Relaxed structures from a DFT study of these cases:
- tetrakis(dimethylamido)hafnium adsorbed on a full inhibitor layer of trimethoxy(propyl)silane (bound by Si(nPr)(OMe)3 + H* → SiC5H13O2* + CH4O; 1.8 per nm²) on TiN(111), with a full layer of O in the places of the next N, and H on one O in three
- the reaction O-H* + Hf(NMe2)4 → O-Hf(NMe2)3* + HNMe2 (Hf(NMe2)4 = tetrakis(dimethylamido)hafnium) at a full inhibitor layer of trimethoxy(propyl)silane (bound by Si(nPr)(OMe)3 + H* → SiC5H13O2* + CH4O; 1.8 per nm²) on TiN(111), with a full layer of O in the places of the next N, and H on one O in three
- the reaction O-[C5H13O2Si]* + Hf(NMe2)4 → O-Hf(NMe2)3* + [C5H13O2Si]NMe2 (Hf(NMe2)4 = tetrakis(dimethylamido)hafnium) at a full inhibitor layer of trimethoxy(propyl)silane (bound by Si(nPr)(OMe)3 + H* → SiC5H13O2* + CH4O; 1.8 per nm²) on TiN(111), with a full layer of O in the places of the next N, and H on one O in three
- tetrakis(dimethylamido)hafnium adsorbed on a full inhibitor layer of trimethoxy(propyl)silane (bound by Si(nPr)(OMe)3 + H* → SiC5H13O2* + CH4O; 1.8 per nm²), less one molecule per cell, on TiN(111), with a full layer of O in the places of the next N, and H on one O in three
- the reaction O-H* + Hf(NMe2)4 → O-Hf(NMe2)3* + HNMe2 (Hf(NMe2)4 = tetrakis(dimethylamido)hafnium) at a full inhibitor layer of trimethoxy(propyl)silane (bound by Si(nPr)(OMe)3 + H* → SiC5H13O2* + CH4O; 1.8 per nm²), less one molecule per cell, on TiN(111), with a full layer of O in the places of the next N, and H on one O in three

They can include metastable forms and reference structures, such as a clean host or a free molecule. Learned potentials proposed many of the starting structures, and made any amorphous part.

A slab (C18H55HfN67O46Si2Ti84), relaxed in r2SCAN+rVV10 with the first 84 atoms held:
273
Lattice="13.6884 0 0 -6.8442 11.8545 0 0 0 30" pbc="T T F"
O 4.563 0 6
O 1.629 0.565 6
O 12.385 1.129 6
O 9.452 1.694 6
O 6.518 2.258 6
O 3.585 2.823 6
O 0.652 3.387 6
O -2.281 3.952 6
O 8.474 4.516 6
O 5.541 5.081 6
O 2.607 5.645 6
O -0.326 6.21 6
O -3.259 6.774 6
O 7.496 7.339 6
O 4.563 7.903 6
O 1.63 8.467 6
O -1.304 9.032 6
O -4.237 9.597 6
O 6.518 10.161 6
O 3.585 10.726 6
O 0.652 11.29 6
Ti 9.126 0 6.95
Ti 6.192 0.565 6.95
Ti 3.259 1.129 6.95
Ti 0.326 1.694 6.95
Ti 11.081 2.258 6.95
Ti 8.148 2.823 6.95
Ti 5.215 3.387 6.95
Ti 2.281 3.952 6.95
Ti -0.652 4.516 6.95
Ti 10.103 5.081 6.95
Ti 7.17 5.645 6.95
Ti 4.237 6.21 6.95
Ti 1.304 6.774 6.95
Ti -1.63 7.339 6.95
Ti -4.563 7.903 6.95
Ti 6.192 8.467 6.95
Ti 3.259 9.032 6.95
Ti 0.326 9.597 6.95
Ti -2.607 10.161 6.95
Ti -5.541 10.726 6.95
Ti 5.215 11.29 6.95
N 0 0 8.169
N 10.755 0.565 8.169
N 7.822 1.129 8.169
N 4.889 1.694 8.169
N 1.956 2.258 8.169
N -0.978 2.823 8.169
N 9.777 3.387 8.169
N 6.844 3.952 8.169
N 3.911 4.516 8.169
N 0.978 5.081 8.169
N -1.956 5.645 8.169
N 8.8 6.21 8.169
N 5.866 6.774 8.169
N 2.933 7.339 8.169
N 0 7.903 8.169
N -2.933 8.467 8.169
N 7.822 9.032 8.169
N 4.889 9.597 8.169
N 1.956 10.161 8.169
N -0.978 10.726 8.169
N -3.911 11.29 8.169
Ti 4.563 0 9.389
Ti 1.629 0.565 9.389
Ti 12.385 1.129 9.389
Ti 9.452 1.694 9.389
Ti 6.518 2.258 9.389
Ti 3.585 2.823 9.389
Ti 0.652 3.387 9.389
Ti -2.281 3.952 9.389
Ti 8.474 4.516 9.389
Ti 5.541 5.081 9.389
Ti 2.607 5.645 9.389
Ti -0.326 6.21 9.389
Ti -3.259 6.774 9.389
Ti 7.496 7.339 9.389
Ti 4.563 7.903 9.389
Ti 1.63 8.467 9.389
Ti -1.304 9.032 9.389
Ti -4.237 9.597 9.389
Ti 6.518 10.161 9.389
Ti 3.585 10.726 9.389
Ti 0.652 11.29 9.389
N 6.198 0.564 10.61
N 3.265 1.125 10.617
N 0.323 1.696 10.612
N 11.081 2.254 10.611
N 8.148 2.82 10.615
N 5.216 3.389 10.611
N 2.284 3.948 10.611
N -0.648 4.512 10.608
N 10.107 5.082 10.616
N 7.175 5.65 10.613
N 4.239 6.207 10.611
N 1.303 6.777 10.613
N -1.623 7.339 10.614
N 9.125 7.898 10.612
N 6.194 8.471 10.611
N 3.268 9.031 10.615
N 0.327 9.598 10.609
N -2.607 10.156 10.612
N -5.537 10.727 10.618
N 5.217 11.289 10.616
N 2.281 11.849 10.609
Ti 10.742 0.566 11.845
Ti 7.841 1.122 11.837
Ti 4.906 1.688 11.833
Ti 1.955 2.243 11.817
Ti -0.99 2.826 11.847
Ti 9.779 3.385 11.825
Ti 6.858 3.956 11.836
Ti 0.987 5.085 11.825
Ti -1.943 5.645 11.84
Ti 5.864 6.784 11.839
Ti 2.939 7.339 11.826
Ti 0.013 7.909 11.845
Ti -2.933 8.461 11.842
Ti 7.828 9.028 11.842
Ti 1.959 10.148 11.84
Ti -0.978 10.729 11.839
Ti -3.897 11.285 11.843
Ti -6.837 11.852 11.841
Ti 3.907 4.517 11.854
Ti 8.803 6.198 11.857
Ti 4.899 9.593 11.851
N 1.631 0.567 13.075
N 12.403 1.129 13.057
N 9.456 1.698 13.074
N 6.512 2.257 13.061
N 3.59 2.83 13.059
N 0.663 3.387 13.065
N -2.273 3.944 13.06
N 8.481 4.519 13.067
N 5.541 5.063 13.054
N 2.616 5.641 13.059
N -0.33 6.2 13.063
N -3.265 6.775 13.063
N 7.511 7.328 13.071
N 4.563 7.898 13.074
N 1.623 8.458 13.06
N -1.29 9.017 13.066
N -4.234 9.611 13.072
N 6.506 10.153 13.075
N 3.601 10.723 13.058
N 0.658 11.307 13.064
N -2.293 11.853 13.067
Ti 3.269 1.203 14.241
Ti 11.119 2.21 14.242
Ti 8.112 2.852 14.184
Ti 10.167 5.083 14.195
Ti 7.105 5.627 14.249
Ti 4.287 6.179 14.24
Ti 1.3 6.714 14.189
Ti 3.218 9.054 14.191
Ti 0.344 9.666 14.242
Ti -2.549 10.115 14.243
Ti 6.121 0.536 14.257
Ti 0.339 1.699 14.315
Ti 5.219 3.393 14.331
Ti 2.273 3.952 14.298
Ti -0.644 4.516 14.305
Ti -1.698 7.31 14.27
Ti -4.554 7.982 14.266
Ti 6.251 8.415 14.257
Ti -5.61 10.707 14.251
Ti 5.232 11.363 14.276
Ti 2.329 11.802 14.251
O -0.973 2.829 15.24
O 3.914 4.509 15.248
O 0.011 0.012 15.274
O 10.748 0.561 15.275
O 4.902 1.699 15.261
O 1.961 2.261 15.266
O 6.857 3.939 15.267
O 0.981 5.084 15.275
O -1.944 5.636 15.277
O 5.865 6.771 15.281
O 0.006 7.913 15.35
O -2.928 8.467 15.261
O 7.825 9.032 15.272
O 1.963 10.144 15.27
O -0.97 10.72 15.261
O 7.821 1.119 15.359
O 8.812 6.208 15.358
O 4.899 9.591 15.356
O -3.901 11.288 15.394
O 9.761 3.375 15.498
O 2.93 7.326 15.496
H 7.982 1.266 16.315
H 8.857 5.978 16.31
H 0.276 7.901 16.294
H 4.697 9.408 16.301
H -3.885 11.289 16.359
Si 9.691 3.43 17.15
H 11.973 1.573 17.204
Si 2.914 7.385 17.157
H 5.223 0.147 17.251
H -1.756 4.227 17.328
H 2.338 4.444 17.301
H 4.632 5.746 17.335
H 0.308 3.073 17.451
H 4.476 3.233 17.548
O 8.841 2.09 17.616
O 8.831 4.759 17.602
H 6.963 5.627 17.614
H -2.388 6.912 17.646
O 1.345 7.605 17.614
O 3.733 8.76 17.569
H 2.521 10.447 17.581
H -3.153 8.492 17.656
H 0.034 10.29 17.686
C 11.353 3.526 17.94
H 6.952 3.882 17.887
H 0.307 5.838 17.985
C 3.757 5.951 17.964
H -6.111 10.807 17.971
C 12.124 2.204 18.081
C 7.49 4.806 18.104
H 9.595 7.056 18.101
H 0.484 1.512 18.234
C 2.964 4.652 18.171
C -3.11 7.535 18.196
H 8.023 9.112 18.183
C 3.188 9.899 18.248
C 4.98 0.177 18.321
C -0.073 2.449 18.262
H 3.92 0.432 18.419
C 3.864 3.454 18.426
C 0.54 6.787 18.474
H 4.025 10.536 18.537
H 3.267 2.566 18.645
H -0.38 7.334 18.678
C 7.797 10.033 18.724
H 5.548 1.016 18.757
C -0.202 10.379 18.757
H 11.728 1.64 18.934
H 11.241 4.01 18.915
H 4.158 6.309 18.921
C 8.726 1.789 19.008
H 2.283 4.771 19.017
N -1.574 10.772 18.974
H 2.642 9.588 19.141
H 9.174 0.813 19.201
H 0.141 2.951 19.212
H 7.521 4.985 19.181
H 0.01 9.415 19.228
H 0.503 11.11 19.187
H 7.671 1.765 19.285
H 4.53 3.63 19.278
H 6.871 9.871 19.299
H 1.054 6.597 19.419
H 1.714 0.655 19.597
H 9.236 2.537 19.624
N -2.739 7.741 19.585
N -4.789 10.409 19.581
H -1.75 5.905 19.935
Hf -2.946 9.7 20.045
H 10.208 5.893 20.287
C -2.576 6.52 20.328
C -5.017 11.66 20.282
H 2.675 0.041 20.944
H -5.915 11.622 20.917
H -2.363 6.742 21.376
H -0.475 9.873 21.748
N -2.555 9.852 22.042
C -1.207 9.956 22.557
H -4.553 9.896 22.681
C -3.542 9.971 23.09
H -1.03 10.919 23.062
H -0.989 9.161 23.287
H -3.467 10.934 23.621
H -3.43 9.178 23.845

A slab (C18H55HfN67O46Si2Ti84), relaxed in r2SCAN+rVV10 with the first 84 atoms held:
273
Lattice="13.6884 0 0 -6.8442 11.8545 0 0 0 30" pbc="T T F"
O 4.563 0 6
O 1.629 0.565 6
O 12.385 1.129 6
O 9.452 1.694 6
O 6.518 2.258 6
O 3.585 2.823 6
O 0.652 3.387 6
O -2.281 3.952 6
O 8.474 4.516 6
O 5.541 5.081 6
O 2.607 5.645 6
O -0.326 6.21 6
O -3.259 6.774 6
O 7.496 7.339 6
O 4.563 7.903 6
O 1.63 8.467 6
O -1.304 9.032 6
O -4.237 9.597 6
O 6.518 10.161 6
O 3.585 10.726 6
O 0.652 11.29 6
Ti 9.126 0 6.95
Ti 6.192 0.565 6.95
Ti 3.259 1.129 6.95
Ti 0.326 1.694 6.95
Ti 11.081 2.258 6.95
Ti 8.148 2.823 6.95
Ti 5.215 3.387 6.95
Ti 2.281 3.952 6.95
Ti -0.652 4.516 6.95
Ti 10.103 5.081 6.95
Ti 7.17 5.645 6.95
Ti 4.237 6.21 6.95
Ti 1.304 6.774 6.95
Ti -1.63 7.339 6.95
Ti -4.563 7.903 6.95
Ti 6.192 8.467 6.95
Ti 3.259 9.032 6.95
Ti 0.326 9.597 6.95
Ti -2.607 10.161 6.95
Ti -5.541 10.726 6.95
Ti 5.215 11.29 6.95
N 0 0 8.169
N 10.755 0.565 8.169
N 7.822 1.129 8.169
N 4.889 1.694 8.169
N 1.956 2.258 8.169
N -0.978 2.823 8.169
N 9.777 3.387 8.169
N 6.844 3.952 8.169
N 3.911 4.516 8.169
N 0.978 5.081 8.169
N -1.956 5.645 8.169
N 8.8 6.21 8.169
N 5.866 6.774 8.169
N 2.933 7.339 8.169
N 0 7.903 8.169
N -2.933 8.467 8.169
N 7.822 9.032 8.169
N 4.889 9.597 8.169
N 1.956 10.161 8.169
N -0.978 10.726 8.169
N -3.911 11.29 8.169
Ti 4.563 0 9.389
Ti 1.629 0.565 9.389
Ti 12.385 1.129 9.389
Ti 9.452 1.694 9.389
Ti 6.518 2.258 9.389
Ti 3.585 2.823 9.389
Ti 0.652 3.387 9.389
Ti -2.281 3.952 9.389
Ti 8.474 4.516 9.389
Ti 5.541 5.081 9.389
Ti 2.607 5.645 9.389
Ti -0.326 6.21 9.389
Ti -3.259 6.774 9.389
Ti 7.496 7.339 9.389
Ti 4.563 7.903 9.389
Ti 1.63 8.467 9.389
Ti -1.304 9.032 9.389
Ti -4.237 9.597 9.389
Ti 6.518 10.161 9.389
Ti 3.585 10.726 9.389
Ti 0.652 11.29 9.389
N 6.199 0.563 10.611
N 3.265 1.126 10.613
N 0.321 1.697 10.612
N 11.08 2.253 10.612
N 8.148 2.82 10.617
N 5.218 3.391 10.61
N 2.286 3.95 10.611
N -0.65 4.512 10.608
N 10.107 5.082 10.617
N 7.175 5.65 10.614
N 4.24 6.209 10.61
N 1.306 6.774 10.612
N -1.622 7.339 10.614
N 9.126 7.899 10.614
N 6.192 8.471 10.613
N 3.264 9.03 10.614
N 0.327 9.596 10.611
N -2.606 10.154 10.609
N -5.54 10.726 10.615
N 5.216 11.288 10.617
N 2.282 11.85 10.61
Ti 10.743 0.566 11.85
Ti 7.836 1.121 11.843
Ti 4.908 1.697 11.823
Ti 1.955 2.249 11.812
Ti 9.781 3.386 11.827
Ti 6.856 3.956 11.842
Ti 3.911 4.521 11.85
Ti 0.984 5.083 11.826
Ti -1.943 5.646 11.845
Ti 5.864 6.784 11.845
Ti 2.941 7.339 11.827
Ti 0.019 7.902 11.837
Ti -2.925 8.458 11.842
Ti 7.822 9.026 11.837
Ti 4.889 9.592 11.845
Ti 1.957 10.149 11.847
Ti -0.972 10.724 11.836
Ti -3.898 11.282 11.84
Ti -6.842 11.85 11.839
Ti -0.993 2.826 11.85
Ti 8.804 6.2 11.86
N 1.623 0.568 13.06
N 12.401 1.131 13.057
N 9.456 1.699 13.078
N 6.512 2.256 13.06
N 3.587 2.822 13.056
N 0.661 3.388 13.063
N -2.273 3.943 13.064
N 8.483 4.521 13.072
N 5.541 5.06 13.053
N 2.618 5.637 13.057
N -0.332 6.203 13.061
N -3.266 6.776 13.063
N 7.511 7.328 13.073
N 4.564 7.899 13.078
N 1.62 8.46 13.061
N -1.298 9.027 13.074
N -4.233 9.609 13.063
N 6.518 10.157 13.079
N 3.605 10.721 13.059
N 0.658 11.306 13.066
N -2.286 11.848 13.052
Ti 6.12 0.534 14.242
Ti 3.249 1.141 14.24
Ti 11.124 2.207 14.249
Ti 8.107 2.854 14.185
Ti 10.174 5.088 14.196
Ti 4.293 6.167 14.239
Ti 1.297 6.709 14.176
Ti 3.217 9.057 14.19
Ti 0.331 9.673 14.244
Ti 2.333 11.797 14.249
Ti 0.337 1.699 14.304
Ti 5.215 3.384 14.313
Ti 2.275 3.946 14.295
Ti -0.643 4.514 14.301
Ti 7.099 5.624 14.251
Ti -1.699 7.314 14.261
Ti -4.551 7.989 14.259
Ti 6.256 8.42 14.252
Ti -2.611 10.16 14.296
Ti -5.537 10.738 14.284
Ti 5.239 11.361 14.268
O 0.012 0.011 15.274
O 10.75 0.557 15.285
O 4.888 1.688 15.264
O 1.961 2.259 15.261
O -0.971 2.826 15.256
O 6.854 3.934 15.277
O 3.909 4.499 15.261
O 0.99 5.08 15.273
O -1.944 5.642 15.291
O 5.867 6.774 15.289
O -2.921 8.469 15.276
O 7.825 9.037 15.271
O 1.958 10.142 15.274
O -0.984 10.726 15.29
O -3.891 11.3 15.301
O 7.823 1.119 15.36
O 8.813 6.215 15.355
O 0.014 7.906 15.357
O 4.894 9.59 15.376
O 9.756 3.384 15.518
O 2.926 7.324 15.484
H 7.996 1.28 16.308
H 8.891 6.015 16.306
H 0.277 7.85 16.297
H 4.722 9.446 16.323
H 3.997 0.184 16.803
Si 2.895 7.347 17.133
Si 9.698 3.455 17.158
H 11.952 1.518 17.251
H -1.705 4.123 17.307
H -5.415 10.073 17.297
H 3.794 2.516 17.356
H 4.792 5.852 17.443
H -3.23 7.261 17.351
H -1.266 8.71 17.425
H 5.866 1.613 17.514
H 3.131 10.779 17.515
H 2.328 1.572 17.623
O 8.799 2.145 17.639
H 0.345 2.796 17.592
O 8.905 4.817 17.65
H 7.08 5.775 17.555
H -0.378 6.184 17.646
O 1.32 7.355 17.647
O 3.56 8.764 17.635
H 6.82 11.004 17.596
H -0.711 11.723 17.62
H 3.291 5.02 17.676
N 4.117 0.464 17.786
H 6.97 4.037 17.812
H 1.115 5.274 17.838
C 3.812 5.952 17.92
C 5.557 0.699 18.028
C 3.351 1.72 17.961
C 11.366 3.489 17.953
C 7.489 10.262 18.048
C 12.064 2.134 18.146
C 7.543 4.929 18.069
C 0.609 6.198 18.114
H 6.946 9.312 18.163
H 1.829 9.785 18.197
C 2.912 9.924 18.159
C -3.565 7.612 18.333
H 9.033 7.675 18.327
C -0.142 2.31 18.442
C -1.543 8.915 18.465
H 0.35 1.348 18.606
N -2.988 8.906 18.627
H -1.121 9.898 18.723
H 11.287 4.019 18.911
H 11.583 1.581 18.963
C 8.633 1.839 19.018
H 3.367 2.011 19.013
H 5.731 0.795 19.102
H 8.558 0.755 19.125
H 7.522 5.105 19.149
H -3.267 6.865 19.081
H -1.056 8.183 19.123
Hf -3.643 10.715 19.1
H 0.5 6.261 19.2
H 3.296 10.107 19.166
H 0.017 2.929 19.333
N -5.629 10.718 19.311
H 7.72 2.302 19.404
C 3.95 6.126 19.438
H 9.482 2.189 19.611
H 4.698 6.898 19.641
H 5.224 4.386 19.694
H 3.014 6.499 19.872
H 3.523 4.095 20.048
H 6.324 11.668 20.042
C 4.329 4.828 20.142
C 7.07 10.919 20.341
H 6.528 9.986 20.55
H 2.658 0.963 20.92
N -2.834 11.196 20.878
H 4.521 4.982 21.206
H -1.442 9.664 21.196
H -6.148 11.252 21.268
C 3.483 0.541 21.507
H 4.251 1.323 21.609
C -1.8 10.575 21.676
H -0.942 11.249 21.819
H 3.089 0.329 22.51
H -2.172 10.308 22.675

A slab (C18H55HfN67O46Si2Ti84), relaxed in r2SCAN+rVV10 with the first 84 atoms held:
273
Lattice="13.6884 0 0 -6.8442 11.8545 0 0 0 30" pbc="T T F"
O 4.563 0 6
O 1.629 0.565 6
O 12.385 1.129 6
O 9.452 1.694 6
O 6.518 2.258 6
O 3.585 2.823 6
O 0.652 3.387 6
O -2.281 3.952 6
O 8.474 4.516 6
O 5.541 5.081 6
O 2.607 5.645 6
O -0.326 6.21 6
O -3.259 6.774 6
O 7.496 7.339 6
O 4.563 7.903 6
O 1.63 8.467 6
O -1.304 9.032 6
O -4.237 9.597 6
O 6.518 10.161 6
O 3.585 10.726 6
O 0.652 11.29 6
Ti 9.126 0 6.95
Ti 6.192 0.565 6.95
Ti 3.259 1.129 6.95
Ti 0.326 1.694 6.95
Ti 11.081 2.258 6.95
Ti 8.148 2.823 6.95
Ti 5.215 3.387 6.95
Ti 2.281 3.952 6.95
Ti -0.652 4.516 6.95
Ti 10.103 5.081 6.95
Ti 7.17 5.645 6.95
Ti 4.237 6.21 6.95
Ti 1.304 6.774 6.95
Ti -1.63 7.339 6.95
Ti -4.563 7.903 6.95
Ti 6.192 8.467 6.95
Ti 3.259 9.032 6.95
Ti 0.326 9.597 6.95
Ti -2.607 10.161 6.95
Ti -5.541 10.726 6.95
Ti 5.215 11.29 6.95
N 0 0 8.169
N 10.755 0.565 8.169
N 7.822 1.129 8.169
N 4.889 1.694 8.169
N 1.956 2.258 8.169
N -0.978 2.823 8.169
N 9.777 3.387 8.169
N 6.844 3.952 8.169
N 3.911 4.516 8.169
N 0.978 5.081 8.169
N -1.956 5.645 8.169
N 8.8 6.21 8.169
N 5.866 6.774 8.169
N 2.933 7.339 8.169
N 0 7.903 8.169
N -2.933 8.467 8.169
N 7.822 9.032 8.169
N 4.889 9.597 8.169
N 1.956 10.161 8.169
N -0.978 10.726 8.169
N -3.911 11.29 8.169
Ti 4.563 0 9.389
Ti 1.629 0.565 9.389
Ti 12.385 1.129 9.389
Ti 9.452 1.694 9.389
Ti 6.518 2.258 9.389
Ti 3.585 2.823 9.389
Ti 0.652 3.387 9.389
Ti -2.281 3.952 9.389
Ti 8.474 4.516 9.389
Ti 5.541 5.081 9.389
Ti 2.607 5.645 9.389
Ti -0.326 6.21 9.389
Ti -3.259 6.774 9.389
Ti 7.496 7.339 9.389
Ti 4.563 7.903 9.389
Ti 1.63 8.467 9.389
Ti -1.304 9.032 9.389
Ti -4.237 9.597 9.389
Ti 6.518 10.161 9.389
Ti 3.585 10.726 9.389
Ti 0.652 11.29 9.389
N 6.199 0.564 10.611
N 3.264 1.125 10.618
N 0.323 1.697 10.614
N 11.081 2.255 10.613
N 8.149 2.82 10.616
N 5.215 3.387 10.612
N 2.286 3.946 10.612
N -0.648 4.511 10.609
N 10.108 5.081 10.615
N 7.175 5.649 10.612
N 4.237 6.205 10.609
N 1.305 6.774 10.612
N -1.622 7.339 10.614
N 9.126 7.899 10.612
N 6.193 8.471 10.612
N 3.265 9.031 10.612
N 0.325 9.598 10.612
N -2.608 10.156 10.611
N -5.537 10.728 10.617
N 5.22 11.29 10.618
N 2.282 11.852 10.609
Ti 10.743 0.571 11.847
Ti 7.837 1.123 11.841
Ti 4.903 1.688 11.836
Ti 1.959 2.244 11.822
Ti 9.782 3.387 11.828
Ti 6.856 3.953 11.838
Ti 0.988 5.08 11.827
Ti -1.942 5.646 11.842
Ti 5.861 6.781 11.838
Ti 2.941 7.341 11.823
Ti 0.019 7.903 11.835
Ti -2.925 8.461 11.839
Ti 7.824 9.031 11.836
Ti 4.888 9.593 11.84
Ti 1.959 10.153 11.843
Ti -0.982 10.728 11.843
Ti -3.897 11.284 11.846
Ti -6.831 11.85 11.849
Ti -0.992 2.825 11.85
Ti 3.909 4.519 11.851
Ti 8.804 6.198 11.852
N 1.626 0.559 13.075
N 12.399 1.136 13.058
N 9.458 1.702 13.081
N 6.513 2.258 13.06
N 3.583 2.817 13.066
N 0.665 3.386 13.069
N -2.272 3.943 13.065
N 8.482 4.522 13.068
N 5.539 5.06 13.05
N 2.618 5.633 13.058
N -0.329 6.204 13.06
N -3.264 6.776 13.055
N 7.509 7.328 13.061
N 4.563 7.9 13.07
N 1.619 8.459 13.055
N -1.297 9.027 13.07
N -4.238 9.613 13.07
N 6.519 10.156 13.078
N 3.604 10.725 13.055
N 0.66 11.309 13.062
N -2.29 11.848 13.064
Ti 6.131 0.535 14.242
Ti 3.243 1.126 14.243
Ti 8.111 2.859 14.187
Ti 10.172 5.091 14.195
Ti 7.101 5.628 14.242
Ti 4.286 6.172 14.235
Ti 1.303 6.711 14.178
Ti 6.252 8.419 14.242
Ti 3.216 9.055 14.182
Ti 0.336 9.673 14.235
Ti 0.337 1.708 14.308
Ti 11.124 2.212 14.262
Ti 5.216 3.394 14.314
Ti 2.277 3.936 14.314
Ti -0.642 4.516 14.3
Ti -1.7 7.321 14.261
Ti -4.548 7.977 14.251
Ti -2.605 10.161 14.284
Ti -5.548 10.727 14.317
Ti 5.234 11.362 14.257
Ti 2.335 11.801 14.251
O 0.014 0.02 15.244
O 7.828 9.012 15.246
O 10.753 0.56 15.286
O 4.902 1.697 15.26
O 1.963 2.251 15.282
O -0.972 2.831 15.264
O 6.853 3.941 15.27
O 3.911 4.502 15.259
O 0.993 5.082 15.271
O -1.938 5.648 15.278
O 8.81 6.223 15.341
O 5.868 6.775 15.276
O 0.021 7.909 15.339
O -2.934 8.461 15.253
O 1.959 10.144 15.264
O -0.976 10.733 15.275
O 7.828 1.125 15.364
O 4.892 9.59 15.356
O 9.746 3.409 15.523
O 2.932 7.334 15.478
O -3.907 11.238 15.481
H 7.991 1.286 16.314
H 8.846 6.015 16.299
H 0.26 7.881 16.288
H 4.674 9.451 16.3
H 4.228 1.068 16.687
Si 2.903 7.399 17.136
H -1.278 9.534 17.061
Si 9.639 3.535 17.165
H 4.761 5.897 17.242
H -1.865 4.432 17.313
H 5.771 11.069 17.274
H -0.096 5.939 17.423
H -1.568 7.829 17.418
H 12.15 1.873 17.46
H 6.42 8.729 17.493
H 3.101 10.847 17.527
O 8.772 4.875 17.585
H 6.948 5.824 17.591
O 1.33 7.427 17.632
O 3.562 8.839 17.575
N 4.097 0.858 17.687
O 8.809 2.189 17.654
H -0.899 11.692 17.748
H 0.042 0.46 17.786
H 2.488 2.207 17.786
H 0.359 3.365 17.796
H 6.854 4.076 17.821
H 3.342 5.103 17.833
C -1.615 8.844 17.835
Hf -4.03 10.798 17.841
H 6.059 1.603 17.867
C 3.901 6.043 17.901
H 8.059 8.31 17.948
N 7.672 10.382 17.882
H 4.074 2.945 18.032
C 11.27 3.772 17.992
C 6.567 11.294 17.995
C 7.43 4.969 18.069
C 7.253 9.02 18.146
C 5.48 0.726 18.18
C 0.614 6.304 18.166
C 2.934 9.978 18.168
C 3.463 2.062 18.251
C 12.125 2.547 18.318
N -2.954 9.148 18.273
H 1.86 9.817 18.276
H 1.292 5.492 18.421
C -0.145 2.967 18.682
H -0.906 8.891 18.681
H -3.53 7.196 18.849
H 11.095 4.366 18.898
C 8.656 1.87 19.036
H 6.112 11.267 19.001
H 8.576 0.786 19.13
H 11.68 1.984 19.147
H 0.446 2.138 19.072
H 0.083 6.63 19.062
H 3.387 10.147 19.148
H 7.455 5.126 19.15
H 6.921 8.892 19.191
H 5.487 0.657 19.266
H 3.347 1.942 19.329
C 4.374 6.313 19.335
H 5.012 7.202 19.338
C -3.373 8.196 19.283
H 7.75 2.33 19.436
H -0.158 3.748 19.449
H 9.515 2.21 19.619
H 5.009 5.48 19.659
H -4.295 8.514 19.77
N -4.041 11.27 19.875
H 0.842 0.158 20.038
H 2.608 7.342 20.084
H -2.603 8.096 20.064
H -2.081 10.584 20.225
C 3.248 6.495 20.346
H 2.613 5.606 20.395
C -5.121 11.835 20.648
C -2.903 11.079 20.746
H 2.003 0.943 21.115
H 4.32 0.176 21.164
H 3.642 6.676 21.347
H -5.417 11.168 21.477
H -3.171 10.454 21.615
